Relaxed point defects in SrLaGaO4 (P212121)

Each is one defect in a periodic cell, named by the atoms that it adds and removes. Nearby atoms may have rearranged, and its site needn't be the most stable one. Unless it was free, the lattice is the bulk crystal's, which may come from another functional.

La in place of one O atom (Ga16La17O63Sr16, charge +4, atomic moments summing to 0.4 μB), loosely relaxed in r2SCAN:
112
Lattice="0 7.1571 -9.888 0 7.1571 9.888 11.7372 7.1571 0" pbc="T T T"
Ga 11.708 14.499 -9.034
O 10.297 13.901 -7.97
O 1.388 7.11 -7.888
La 3.034 8.989 -7.906
O 7.222 10.519 -7.196
La 8.632 12.555 -7.009
O 4.435 10.525 -6.604
Ga 6.054 11 -5.853
Sr 11.45 14.336 -5.865
O 8.852 15.122 -5.57
O 2.341 8.294 -5.355
O 6.708 12.637 -5.331
O 0.919 5.301 -5.228
La 0.846 10.128 -5.125
O 9.732 12.53 -4.716
O 3.743 12.468 -4.549
O 6.195 9.983 -4.291
Ga 2.888 7.003 -4.067
Sr 3.741 10.053 -4.07
Sr 8.931 10.271 -4.136
Ga 8.904 14.059 -4.04
O 4.425 7.694 -3.215
O 7.398 7.15 -3.097
O 7.341 14.406 -3.119
La 5.801 12.543 -2.967
La 11.663 12.391 -2.879
O 1.53 7.045 -2.832
O 4.368 14.596 -2.769
O 10.134 14.353 -2.656
O 1.565 10.616 -2.61
La 0.123 1.751 -1.957
O 1.569 3.816 -2.013
La 5.979 16.107 -1.99
La 6.091 8.885 -1.945
O 10.238 10.727 -1.872
O 7.409 11.177 -1.915
O 10.382 17.835 -1.866
O 4.417 10.786 -1.817
La 0.002 8.646 -1.743
Ga 2.738 10.459 -1.068
Ga 8.76 17.63 -0.96
Ga 2.921 3.321 -0.831
Sr 8.606 6.53 -0.794
Ga 8.748 10.489 -0.835
Sr 8.502 13.689 -0.827
Sr 2.92 13.845 -0.784
O 5.893 6.343 -0.691
Sr 2.802 6.552 -0.717
O 0.209 13.381 -0.605
O 5.851 13.494 -0.578
O 0.132 6.216 -0.436
O 8.035 8.852 -0.375
O 8.004 16.039 -0.405
O 2.1 1.746 -0.275
O 2.051 8.898 -0.337
O 5.04 8.954 0.292
O 5.004 16.179 0.322
O 10.942 8.942 0.351
O 2.794 11.59 0.432
Sr 5.46 11.304 0.552
O 10.89 15.933 0.623
O 8.911 18.684 0.556
Sr 5.724 4.147 0.705
O 3.151 4.418 0.651
O 8.876 11.49 0.725
Sr 11.694 11.178 0.817
Ga 5.802 7.378 0.854
Ga 5.727 14.592 0.908
Sr 11.571 18.351 0.877
Ga 11.711 14.361 1.103
O 7.341 7.151 1.835
O 7.299 14.328 1.845
La 3.063 8.978 1.934
O 1.539 7.098 2.039
La 8.939 8.954 1.964
La 8.877 16.183 1.995
O 4.528 6.845 2.093
O 4.445 14.086 2.181
O 10.553 13.588 2.438
O 1.465 3.426 2.717
La 8.273 12.484 2.772
O 1.368 10.31 2.937
O 4.426 10.77 2.872
La 2.777 12.527 2.925
La 2.955 5.38 3.001
O 7.293 10.285 3.063
O 10.275 17.876 3.056
O 10.443 10.653 3.322
Ga 10.931 12.37 3.791
Ga 5.825 10.953 4.03
Sr 6.044 7.772 4.106
Ga 0.035 10.943 4.1
Sr 6.095 14.937 4.244
Sr 0.537 7.951 4.289
O 8.695 15.278 4.33
O 3.022 8.089 4.403
O 6.605 12.568 4.511
O 0.744 5.422 4.711
O 9.588 12.528 5.098
O 3.702 12.603 5.215
Sr 8.673 10.203 5.543
O 5.723 9.939 5.559
O 11.659 17.066 5.634
Sr 3.066 10.288 5.803
Ga 8.93 14.166 5.775
Ga 3.102 6.96 5.87
O 1.529 7.214 6.83
La 5.744 12.52 6.879
O 10.226 14.485 7.068
La 11.674 12.546 7.155
O 7.487 11.08 7.704
O 4.403 10.826 8.002

La in place of one O atom (Ga16La17O63Sr16, charge -2, atomic moments summing to 0.6 μB), loosely relaxed in r2SCAN:
112
Lattice="0 7.1571 -9.888 0 7.1571 9.888 11.7372 7.1571 0" pbc="T T T"
Ga 11.688 14.59 -9.142
O 10.181 13.813 -8.287
O 1.264 7.064 -7.916
La 2.766 9.089 -7.783
O 7.14 10.448 -7.104
La 8.477 12.675 -6.978
O 4.318 10.597 -6.675
Sr 11.152 14.204 -6.111
O 8.642 15.078 -5.956
Ga 5.917 11.025 -5.845
Sr 6.011 7.81 -5.712
O 2.768 8.04 -5.389
O 6.762 12.576 -5.323
O 0.913 5.361 -5.203
O 4.094 12.612 -4.716
O 9.78 12.757 -4.52
O 5.997 9.976 -4.322
Sr 3.474 10.375 -4.183
Sr 8.959 10.458 -4.211
Ga 3.254 6.756 -4.097
La 0.911 8.658 -4.007
Ga 9.329 14.461 -3.685
O 4.751 7.52 -3.357
La 5.861 12.6 -3.008
O 7.483 14.41 -3.045
O 7.525 7.075 -2.885
O 4.437 14.637 -2.94
O 1.957 6.766 -2.817
La 11.728 12.468 -2.833
O 1.564 10.598 -2.446
O 7.428 11.104 -2.081
La 6.042 16.079 -2.052
La 0.178 1.698 -2.007
O 1.584 3.722 -2.036
La 6.088 8.923 -2.049
O 10.26 10.689 -1.985
O 4.382 10.804 -1.926
O 10.15 13.962 -1.908
La 11.368 15.917 -1.455
O 10.409 18.136 -1.471
Ga 2.786 10.439 -0.992
Ga 8.762 10.47 -0.956
Ga 8.681 17.758 -0.905
Ga 2.935 3.28 -0.822
Sr 8.966 6.622 -0.805
Sr 2.995 13.868 -0.845
O 5.655 6.267 -0.732
O 0.174 13.491 -0.719
Sr 2.9 6.565 -0.609
Sr 8.285 13.639 -0.607
O 8.011 8.84 -0.489
O 5.736 13.492 -0.547
O 8.167 16.07 -0.362
O 2.056 8.89 -0.277
O 2.125 1.713 -0.189
O 0.468 6.282 -0.242
O 5.037 9.017 0.185
O 10.878 9.002 0.264
O 5.053 16.217 0.253
O 2.889 11.659 0.421
O 3.172 4.367 0.637
O 8.745 11.518 0.565
O 8.488 18.823 0.583
Ga 5.66 7.38 0.747
Sr 5.607 11.277 0.678
Sr 5.676 4.165 0.797
Sr 11.377 11.33 0.796
O 10.998 16.201 0.758
Ga 5.663 14.636 0.938
Sr 11.502 18.644 0.85
Ga 11.72 14.506 1.159
O 7.095 7.109 1.813
O 4.257 6.891 1.862
La 8.744 9.015 1.885
O 7.241 14.351 1.861
La 2.973 9.051 2.021
La 8.865 16.205 2.022
O 10.245 13.97 2.129
O 4.357 14.215 2.178
O 1.341 7.351 2.359
O 1.221 3.705 2.563
O 1.327 10.614 2.723
O 7.141 10.501 2.821
O 4.395 10.842 2.838
O 10.07 10.724 2.916
La 2.759 12.602 2.908
La 8.6 12.554 2.933
La 2.739 5.462 2.99
O 10.196 18.042 3.155
Ga 11.655 10.354 3.939
Ga 5.797 11.09 4.011
Ga 0.092 10.95 4.066
Sr 5.9 7.724 4.165
O 3.256 8.193 4.346
Sr 11.586 14.755 4.318
O 8.706 15.311 4.402
O 6.696 12.64 4.566
O 1.413 5.852 4.933
O 3.901 12.332 5.133
O 9.681 12.561 5.165
Sr 8.715 10.184 5.324
O 0.001 9.806 5.493
O 5.842 9.939 5.467
Ga 2.971 6.915 5.705
Sr 3.094 10.13 5.844
Ga 8.91 14.113 5.822
La 0.052 5.244 6.82
La 5.871 12.461 6.917
O 10.371 14.531 6.899
O 1.721 7.338 7.027
O 7.555 10.937 7.569
O 4.412 10.739 7.956

La in place of one Sr atom (Ga16La17O64Sr15, charge +1), loosely relaxed in r2SCAN:
112
Lattice="0 7.1571 -9.888 0 7.1571 9.888 11.7372 7.1571 0" pbc="T T T"
Ga 11.667 14.556 -8.997
O 1.419 7.198 -7.907
La 3.063 9.019 -7.926
O 10.42 14.092 -7.669
O 7.26 10.453 -7.053
La 8.693 12.568 -6.933
O 4.42 10.714 -6.847
La 0.206 7.705 -5.759
Ga 5.944 10.978 -5.837
O 2.698 8.012 -5.528
O 8.748 15.176 -5.537
O 0.723 5.501 -5.342
O 6.671 12.591 -5.299
O 3.73 12.463 -4.599
O 9.598 12.455 -4.602
O 5.789 9.876 -4.354
O 11.68 16.91 -4.431
Ga 2.983 6.907 -4.054
Sr 3.109 10.171 -4.132
Sr 8.969 10.16 -4.133
Ga 8.868 14.065 -4.056
O 1.442 7.168 -3.067
O 7.342 7.19 -3.065
La 5.757 12.482 -2.967
O 7.352 14.337 -3.039
O 4.294 7.442 -2.859
La 11.611 12.46 -2.929
O 4.318 14.612 -2.855
O 10.195 14.577 -2.849
O 1.546 3.853 -2.1
O 1.538 10.987 -2.131
O 7.415 11.023 -2.111
La 0.111 1.738 -1.982
La 0.099 8.882 -1.958
La 5.962 8.908 -1.993
La 5.984 16.068 -1.982
O 4.376 10.77 -1.902
O 10.25 10.75 -1.894
O 10.26 17.892 -1.934
Ga 2.865 3.34 -0.892
Ga 2.854 10.504 -0.891
Ga 8.721 10.5 -0.89
Ga 8.744 17.673 -0.894
Sr 2.763 6.578 -0.798
Sr 8.58 6.592 -0.827
Sr 8.608 13.746 -0.797
Sr 2.805 13.755 -0.84
O 0.076 6.29 -0.597
O 5.924 6.303 -0.616
O 0.106 13.44 -0.567
O 5.919 13.457 -0.594
O 7.989 8.891 -0.354
O 8.025 16.058 -0.355
O 2.144 1.72 -0.346
O 2.143 8.885 -0.346
O 5.068 9.007 0.344
O 10.93 8.996 0.34
O 5.084 16.173 0.34
O 10.957 16.156 0.359
O 3.014 4.426 0.603
O 2.991 11.619 0.588
O 8.873 11.596 0.598
O 8.916 18.784 0.583
Sr 5.702 4.16 0.795
Sr 5.715 11.294 0.786
Sr 11.554 11.301 0.806
Sr 11.592 18.446 0.806
Ga 5.796 7.394 0.879
Ga 11.671 14.536 0.897
Ga 5.795 14.557 0.893
O 1.457 7.129 1.907
O 7.333 7.121 1.876
O 7.33 14.293 1.887
La 3.048 8.986 1.982
La 8.896 8.998 1.973
La 8.928 16.149 1.97
O 4.494 6.876 2.11
O 10.365 14.024 2.119
O 4.485 14.079 2.136
O 1.373 3.282 2.836
O 7.254 10.454 2.835
O 1.403 10.486 2.861
La 2.855 12.566 2.941
La 2.83 5.417 2.958
O 4.428 10.717 3.022
O 10.284 10.704 3.042
La 8.694 12.569 2.958
O 10.296 17.878 3.026
Ga 0.065 3.822 4.05
Ga 5.942 10.973 4.048
Sr 6.046 7.73 4.131
Ga 0.065 10.981 4.052
Sr 6.113 14.909 4.135
Sr 0.179 7.725 4.152
O 2.852 8.014 4.336
O 8.746 15.176 4.343
O 0.79 5.41 4.627
O 6.649 12.593 4.587
O 3.679 12.452 5.277
O 9.599 12.454 5.298
O 5.803 9.877 5.537
O 11.668 17.065 5.548
Ga 3.006 6.919 5.822
Sr 3.123 10.139 5.753
Sr 8.943 10.162 5.752
Ga 8.878 14.074 5.83
O 1.485 7.181 6.843
La 5.751 12.477 6.914
La 11.623 12.492 6.949
O 10.184 14.586 7.061
O 7.422 11.041 7.787
O 4.384 10.76 7.981

Ga in place of one O atom (Ga17La16O63Sr16, charge +1), relaxed in r2SCAN:
112
Lattice="0 7.1571 -9.888 0 7.1571 9.888 11.7372 7.1571 0" pbc="T T T"
Sr 5.932 11.214 -9.125
Ga 11.64 14.528 -9.032
O 1.48 7.08 -8.128
La 3.105 8.93 -7.963
O 10.344 14.025 -7.798
O 7.28 10.503 -7.037
O 4.484 10.715 -6.942
La 8.682 12.585 -6.892
O 1.5 10.212 -6.788
Sr 0.27 7.904 -5.815
Ga 5.95 10.959 -5.826
O 3.002 7.93 -5.647
O 8.558 15.077 -5.582
O 0.778 5.604 -5.382
O 6.589 12.601 -5.268
O 3.556 12.372 -4.64
O 9.594 12.455 -4.568
O 5.714 9.904 -4.331
O 0.108 10.119 -4.227
Ga 3.066 6.885 -4.127
Sr 3.068 10.059 -4.138
Sr 8.985 10.191 -4.059
Ga 8.838 14.056 -4.07
O 1.571 7.301 -3.132
La 11.688 12.56 -3.054
O 4.417 7.417 -2.957
La 5.741 12.43 -2.953
O 4.332 14.559 -2.965
O 10.213 14.749 -3.015
O 7.402 14.256 -2.937
O 7.463 7.062 -2.826
O 7.424 10.985 -2.099
La 0.112 1.752 -1.973
O 1.552 3.946 -2.007
La 0.109 8.92 -2.022
La 6.022 8.877 -1.988
La 5.994 15.984 -1.991
O 4.335 10.683 -1.9
O 1.488 11.081 -1.893
O 10.254 17.931 -1.858
O 10.294 10.859 -1.832
Sr 2.975 6.533 -0.961
Ga 2.917 3.314 -0.892
Ga 8.73 17.617 -0.869
Ga 2.858 10.432 -0.828
Ga 8.745 10.55 -0.845
Sr 2.77 13.661 -0.833
Sr 8.801 13.811 -0.785
O 0.157 6.499 -0.72
Sr 8.724 6.602 -0.716
O 11.592 20.648 -0.692
O 5.724 6.221 -0.596
O 5.826 13.417 -0.643
O 2.172 1.692 -0.416
O 2.1 8.773 -0.258
O 8.04 8.913 -0.346
O 8 16.022 -0.288
Sr 0.093 4.088 0.285
O 5.053 8.985 0.319
O 10.942 8.991 0.328
O 5.109 16.133 0.337
O 10.915 16.108 0.368
O 2.875 4.408 0.611
O 8.901 11.643 0.645
O 8.805 18.757 0.596
O 3.047 11.506 0.659
Sr 11.494 18.457 0.746
Ga 0.484 7.674 0.762
Sr 5.707 11.294 0.79
Ga 5.722 7.346 0.87
Ga 5.843 14.504 0.853
O 7.269 7.067 1.826
O 7.372 14.205 1.849
La 8.902 8.971 1.988
O 4.369 6.918 2.096
La 3.096 9.059 2.063
O 4.514 13.983 2.052
La 8.923 16.124 2.085
Ga 11.635 13.119 2.45
O 7.197 10.417 2.81
O 10.262 14.298 2.831
La 2.898 5.281 2.912
O 1.385 10.47 2.888
La 2.831 12.575 2.947
La 8.626 12.486 3.012
O 4.412 10.688 3.064
O 10.296 17.896 3.06
O 10.15 10.398 3.395
Ga 0.065 3.811 3.99
Ga 0.07 11.132 4.028
Sr 6.035 7.734 4.117
Ga 5.934 10.949 4.07
Sr 5.925 14.882 4.131
O 0.637 5.617 4.326
O 2.778 8.023 4.3
Sr 0.176 8.063 4.5
O 8.345 15.325 4.485
O 6.63 12.585 4.569
O 3.702 12.384 5.302
O 9.495 12.458 5.381
O 5.791 9.849 5.547
O 0.023 10.186 5.638
Sr 9.037 10.083 5.74
Ga 2.978 6.886 5.762
Sr 3.152 10.13 5.788
Ga 8.82 14.128 5.801
O 10.318 14.835 6.685
O 1.467 7.181 6.797
La 5.837 12.428 6.928
La 11.59 12.464 6.885
O 7.397 10.908 7.8
O 4.406 10.732 7.978

Ga in place of one O atom (Ga17La16O63Sr16, charge +3), loosely relaxed in r2SCAN:
112
Lattice="0 7.1571 -9.888 0 7.1571 9.888 11.7372 7.1571 0" pbc="T T T"
Ga 11.668 14.591 -8.984
O 1.461 7.114 -8.018
La 3.019 8.98 -7.937
O 10.372 14.036 -7.782
O 7.286 10.555 -7.19
La 8.713 12.592 -6.943
O 4.426 10.617 -6.761
Ga 6.034 10.962 -5.9
Sr 0.126 7.536 -5.761
O 2.836 7.908 -5.647
O 8.735 15.126 -5.567
O 6.533 12.634 -5.314
O 0.919 5.306 -5.191
O 3.387 12.431 -4.572
O 9.605 12.465 -4.625
O 6.003 9.852 -4.406
O 11.516 16.699 -4.416
Sr 3.529 9.828 -4.283
Ga 2.964 6.856 -4.118
Sr 8.943 10.175 -4.116
Ga 1.593 12.079 -4.107
Ga 8.873 14.067 -4.045
O 1.489 7.111 -3.058
O 7.316 14.381 -3.09
O 7.289 7.192 -3.015
O 4.293 7.596 -3.012
La 5.794 12.501 -2.953
La 11.596 12.463 -2.905
O 4.227 14.555 -2.763
O 10.131 14.473 -2.734
O 1.552 11.158 -2.415
O 1.521 3.843 -2.095
La 0.069 8.83 -2.065
O 7.42 11.085 -2.068
La 5.991 8.917 -1.967
O 4.369 10.756 -2.019
La 5.957 16.098 -2.034
O 10.128 17.722 -2.006
La 0.08 1.786 -1.941
O 10.25 10.725 -1.882
Ga 2.825 10.556 -1.046
Ga 2.867 3.336 -0.91
Sr 2.786 6.656 -0.882
Ga 8.731 10.541 -0.853
Ga 8.693 17.636 -0.854
Sr 8.587 13.775 -0.781
Sr 8.387 6.641 -0.665
Sr 2.882 13.756 -0.703
O 0.14 6.308 -0.582
O 5.804 6.356 -0.617
O 5.93 13.441 -0.625
O 0.105 13.511 -0.589
O 2.063 8.974 -0.506
O 2.124 1.719 -0.397
O 7.938 8.982 -0.277
O 7.917 16.068 -0.285
O 5.011 9.03 0.317
O 5.01 16.149 0.288
O 10.964 9.057 0.378
O 10.922 16.163 0.363
O 2.885 11.579 0.497
O 9.014 18.812 0.536
O 3.09 4.442 0.573
O 8.891 11.63 0.639
Sr 5.781 4.094 0.682
Sr 5.82 11.278 0.805
Ga 5.82 14.574 0.842
Ga 5.755 7.435 0.893
Sr 11.532 11.38 0.884
Ga 11.696 14.571 0.891
Sr 11.62 18.425 0.914
O 7.349 7.128 1.79
O 1.493 7.126 1.917
La 3.036 9.06 1.921
O 7.317 14.284 1.895
La 8.962 9.022 2.003
O 4.467 14.025 2.008
La 8.939 16.142 1.995
O 4.508 6.966 2.18
O 10.43 14.023 2.162
O 1.389 3.407 2.818
La 2.957 5.377 2.755
O 1.376 10.44 2.841
O 7.293 10.409 2.896
La 2.854 12.576 2.905
O 4.466 10.758 2.959
La 8.728 12.594 2.984
O 10.299 17.868 3.071
O 10.32 10.778 3.162
Sr 6.159 7.828 4.084
Ga 0.078 10.933 4.096
Ga 5.941 10.995 4.051
Sr 6.023 14.804 4.095
Ga 0.136 3.67 4.192
Sr 0.152 7.753 4.156
O 8.733 15.199 4.342
O 2.842 8.188 4.354
O 6.75 12.57 4.606
O 3.849 12.499 5.214
O 9.644 12.568 5.397
O 5.839 9.905 5.548
Sr 8.92 10.161 5.621
O 11.684 16.943 5.556
Sr 2.957 10.352 5.703
Ga 3.079 7.124 5.774
Ga 8.803 14.16 5.859
O 1.305 6.766 6.425
La 5.742 12.506 6.903
O 10.022 14.715 7.192
La 11.068 12.582 7.36
O 4.337 10.773 7.908
O 7.329 11.101 7.925

Ga in place of one O atom (Ga17La16O63Sr16, charge +5), loosely relaxed in r2SCAN:
112
Lattice="0 7.1571 -9.888 0 7.1571 9.888 11.7372 7.1571 0" pbc="T T T"
Ga 11.698 14.514 -9.038
O 1.48 7.065 -8.05
La 3.097 8.926 -7.919
O 10.348 14.019 -7.866
O 7.256 10.514 -7.032
La 8.669 12.63 -6.957
O 4.447 10.612 -6.802
Sr 0.124 7.493 -5.848
Sr 6.004 7.847 -5.751
Ga 5.951 11.007 -5.815
O 0.911 5.126 -5.621
O 2.767 7.883 -5.532
O 8.957 15.134 -5.525
O 6.586 12.647 -5.299
O 9.639 12.436 -4.68
O 3.576 12.364 -4.555
O 11.474 16.98 -4.477
O 5.826 9.96 -4.281
Sr 3.219 10.019 -4.052
Sr 8.78 10.201 -4.15
Ga 2.961 6.87 -3.988
Ga 8.972 14.039 -4.019
La 11.664 12.261 -3.197
O 7.373 14.388 -3.146
O 7.378 7.211 -3.033
La 5.708 12.5 -2.985
O 1.433 6.999 -2.922
O 4.268 7.573 -2.858
O 4.289 14.632 -2.895
O 10.24 14.295 -2.651
La 0.019 8.844 -2.071
O 1.461 10.846 -2.075
O 7.411 11.08 -2.106
O 1.527 3.812 -1.985
La 6.007 8.928 -1.966
La 5.981 16.072 -2.03
La 0.038 1.676 -1.932
O 10.233 17.953 -1.937
O 4.304 10.773 -1.74
O 10.326 10.902 -1.692
Ga 8.668 17.694 -0.964
Ga 2.982 3.234 -0.895
Sr 8.638 6.614 -0.883
Ga 2.739 10.409 -0.777
Ga 8.704 10.607 -0.845
Sr 2.762 13.705 -0.836
Sr 8.478 13.766 -0.835
Sr 3.089 6.584 -0.695
O 0.009 13.51 -0.729
O 5.853 13.521 -0.686
O 5.905 6.338 -0.624
O 8.077 8.922 -0.359
O 7.916 16.106 -0.391
O 2.087 1.7 -0.341
O 1.97 8.763 -0.058
O 10.834 16.125 0.167
O 4.999 16.193 0.28
O 5.073 9.02 0.358
O 10.968 8.981 0.37
Sr 0.432 3.867 0.474
O 8.752 18.808 0.513
O 3.055 4.325 0.606
Sr 5.684 11.374 0.626
Sr 11.394 18.562 0.598
Sr 5.804 4.116 0.747
O 2.801 11.49 0.728
O 8.422 11.654 0.667
Ga 5.784 14.61 0.811
Ga 5.84 7.416 0.876
Ga 0.335 8.253 1.272
O 1.089 6.463 1.372
O 7.326 14.354 1.787
O 4.385 6.835 1.909
O 7.322 7.288 1.94
La 8.966 9.032 1.904
La 8.842 16.234 1.939
La 3.281 9.008 2.111
O 4.537 14.051 2.076
O 10.56 14.496 2.446
O 10.652 11.352 2.564
Ga 11.539 12.998 2.595
O 0.91 9.469 2.663
O 1.467 3.201 2.821
O 10.244 17.993 2.801
La 8.462 12.645 2.925
La 3.005 5.295 2.963
O 4.544 10.747 2.963
La 2.947 12.645 2.966
O 7.54 10.375 3.26
Ga 11.72 17.927 3.829
Ga 0.13 3.642 3.963
Ga 5.974 10.997 4.091
O 0.669 5.478 4.23
Sr 6.296 7.84 4.241
O 2.862 7.982 4.281
O 8.533 15.244 4.32
O 6.577 12.684 4.515
Sr 0.178 7.893 4.627
O 9.568 12.484 5.16
O 3.713 12.43 5.36
O 11.515 17.187 5.541
O 5.748 9.92 5.563
Sr 8.809 10.216 5.673
Ga 8.829 14.096 5.737
Ga 3.02 6.904 5.789
Sr 3.193 10.147 5.845
O 1.438 7.157 6.74
O 10.253 14.608 6.846
La 11.581 12.425 6.866
La 5.766 12.539 6.897
O 7.402 11.051 7.675
O 4.422 10.8 7.965

Ga in place of one O atom (Ga17La16O63Sr16, charge -1), loosely relaxed in r2SCAN:
112
Lattice="0 7.1571 -9.888 0 7.1571 9.888 11.7372 7.1571 0" pbc="T T T"
Sr 5.856 11.248 -9.121
Ga 11.602 14.533 -8.981
O 1.489 7.075 -8.175
La 3.069 8.999 -7.917
O 10.33 14.045 -7.729
O 7.308 10.396 -7.099
La 8.71 12.519 -6.89
O 4.493 10.668 -6.822
Sr 0.154 8.058 -5.791
Ga 6.019 10.898 -5.827
O 8.378 15.025 -5.664
O 2.863 8.054 -5.555
O 0.709 5.705 -5.457
O 6.793 12.486 -5.261
O 4.049 12.497 -4.756
O 9.575 12.435 -4.473
O 6.131 9.788 -4.346
O 0.103 10.301 -4.337
Sr 2.76 10.375 -4.27
Ga 3.016 6.956 -4.09
Sr 8.818 10.171 -4.137
Ga 8.855 14.099 -4.135
O 10.393 15.016 -3.604
La 11.661 12.57 -3.069
O 7.464 7.056 -2.981
O 1.583 7.233 -2.963
O 4.437 7.36 -2.961
La 5.779 12.432 -2.971
O 4.367 14.522 -2.952
O 7.485 14.275 -2.908
O 4.274 10.674 -2.095
La 5.977 8.849 -2.038
La 0.064 8.94 -2.049
O 7.334 10.968 -1.977
La 5.993 15.989 -1.982
O 10.159 17.888 -1.962
O 10.193 10.739 -1.892
La 0.13 1.815 -1.793
O 1.436 11.077 -1.839
O 1.325 4.177 -1.516
O 11.184 13.754 -1.047
Sr 3.015 6.55 -0.887
Ga 8.694 10.342 -0.889
Ga 2.901 10.444 -0.881
Ga 2.859 3.406 -0.804
Sr 8.642 6.4 -0.803
Sr 2.943 13.784 -0.787
Ga 8.754 17.551 -0.818
O 5.703 6.283 -0.654
Sr 8.587 13.592 -0.651
O 5.779 13.426 -0.603
O 11.444 20.683 -0.648
O 2.203 1.743 -0.359
O 8.057 8.681 -0.431
O 2.224 8.794 -0.313
O 8.057 15.933 -0.291
O 5.128 9.051 0.317
O 5.108 16.142 0.305
O 11.014 16.23 0.337
O 10.995 9.062 0.442
Sr 11.341 11.462 0.467
O 3.14 11.524 0.611
Ga 11.731 14.533 0.607
O 3.246 4.397 0.705
O 8.744 11.337 0.666
Sr 11.604 18.496 0.746
O 8.998 18.655 0.666
Ga 5.722 7.38 0.837
Sr 5.738 11.31 0.832
Ga 5.798 14.536 0.892
O 10.017 13.707 1.463
O 7.209 6.902 1.8
O 7.285 14.142 1.886
O 4.311 6.983 2.014
La 8.816 8.889 1.982
La 2.998 9.078 2.004
La 9.047 16.028 2.047
O 4.467 14.073 2.116
O 7.185 10.434 2.808
O 1.378 10.593 2.8
Ga 11.544 13.592 2.786
La 2.895 5.336 2.927
La 8.645 12.431 2.986
La 2.801 12.635 2.979
O 1.528 3.193 3.098
O 4.365 10.652 3.112
O 10.177 10.32 3.298
O 10.287 17.783 3.281
Ga 0.044 4.115 3.852
Ga 5.926 10.888 4.076
Ga 0.126 11.155 4.062
Sr 6.032 14.839 4.121
Sr 5.868 7.553 4.171
O 2.879 8.023 4.339
O 8.587 15.103 4.271
O 6.623 12.524 4.587
Sr 0.394 8.114 4.918
O 1.426 5.548 5.039
O 3.614 12.43 5.293
O 9.606 12.446 5.34
O 5.833 9.827 5.587
Sr 9.16 10.048 5.632
Sr 3.207 10.09 5.744
O 0.451 10.333 5.726
Ga 2.941 6.75 5.772
Ga 8.927 14.102 5.779
O 10.358 14.878 6.696
La 5.777 12.416 6.912
La 11.653 12.474 6.934
O 1.596 7.325 7.017
O 4.264 10.724 7.904
O 7.269 11.037 8.118

Ga in place of one O atom (Ga17La16O63Sr16, charge -3), loosely relaxed in r2SCAN:
112
Lattice="0 7.1571 -9.888 0 7.1571 9.888 11.7372 7.1571 0" pbc="T T T"
Ga 11.723 14.543 -9.102
O 1.466 7.003 -8.06
O 10.35 13.876 -8.01
La 3.032 8.938 -7.899
O 7.2 10.501 -6.951
O 4.37 10.66 -6.844
La 8.592 12.74 -6.819
Sr 0.09 7.108 -5.968
O 8.442 15.035 -5.871
Ga 5.843 10.984 -5.785
O 2.912 7.891 -5.594
O 6.567 12.61 -5.287
O 1.094 5.094 -5.097
O 9.869 12.858 -4.661
O 3.726 12.469 -4.615
O 5.663 9.881 -4.329
Ga 11.152 16.497 -4.279
Sr 9.066 10.411 -4.244
Ga 3.019 6.876 -4.053
Sr 2.935 10.157 -4.147
Ga 9.335 14.664 -4.012
O 7.509 14.565 -3.139
O 4.413 7.501 -2.964
La 5.801 12.55 -3.006
O 7.355 7.148 -2.936
La 11.662 12.513 -2.864
O 1.703 6.909 -2.78
O 4.347 14.578 -2.814
O 7.47 11.015 -2.315
O 10.274 14.232 -2.228
La 0.093 1.615 -2.052
O 1.646 10.985 -2.068
O 1.503 3.707 -2.023
La 6.001 8.964 -2.046
La 6.016 16.082 -2.029
O 10.265 10.738 -1.883
O 4.472 10.859 -1.846
La 0.146 8.74 -1.615
O 10.434 18.102 -1.378
Ga 8.681 10.56 -0.954
Ga 2.921 3.235 -0.887
Sr 2.743 13.632 -0.907
Ga 8.726 17.721 -0.852
Ga 2.95 10.476 -0.847
Sr 8.481 13.811 -0.805
Sr 2.979 6.554 -0.722
Sr 8.668 6.613 -0.713
O 0.195 13.488 -0.704
O 5.927 13.548 -0.655
O 5.719 6.235 -0.631
O 8.01 8.934 -0.394
O 2.163 1.63 -0.338
O 0.39 6.303 -0.281
O 2.268 8.849 -0.279
O 7.973 16.126 -0.314
O 10.925 8.943 0.264
O 5.092 9.029 0.309
O 5.054 16.228 0.332
O 8.368 11.693 0.472
Sr 0.172 3.998 0.574
O 3.036 4.376 0.563
O 3.103 11.626 0.594
O 11.023 16.188 0.619
Sr 5.748 11.323 0.731
O 8.619 18.761 0.697
Ga 5.734 7.386 0.827
Sr 5.775 4.16 0.88
Ga 5.793 14.62 0.854
Sr 11.439 18.603 0.851
Ga 11.685 14.529 1.148
O 7.309 7.098 1.686
O 7.299 14.424 1.9
O 4.411 6.834 2.024
La 8.955 9.031 1.98
La 8.889 16.275 2.047
La 3.03 8.966 2.051
O 4.541 14.014 2.079
O 1.388 7.226 2.29
O 10.26 14.197 2.283
O 10.335 11.063 2.43
O 1.409 3.301 2.6
O 1.383 10.527 2.708
La 8.653 12.625 2.813
O 4.467 10.729 2.949
La 2.909 12.542 2.903
La 2.736 5.319 2.98
O 7.295 10.465 2.972
O 10.251 18.003 3.181
Ga 11.63 10.689 3.802
Sr 6.012 7.802 4.132
Ga 0.146 10.819 4.052
Ga 5.868 11.077 4.052
Sr 5.964 14.925 4.163
O 3.174 8.186 4.404
Sr 11.66 14.548 4.357
O 0.82 5.12 4.541
O 8.608 15.398 4.473
O 6.703 12.632 4.609
O 9.581 12.635 5.126
O 3.886 12.467 5.246
O 5.821 9.966 5.542
Sr 8.412 10.474 5.492
O 11.655 16.838 5.489
Ga 3.072 6.974 5.785
Sr 2.969 10.289 5.771
Ga 8.812 14.161 5.837
O 1.471 7.109 6.685
La 11.587 12.246 6.882
La 5.733 12.524 6.958
O 10.183 14.486 7.056
O 7.49 11.089 7.743
O 4.355 10.735 7.902
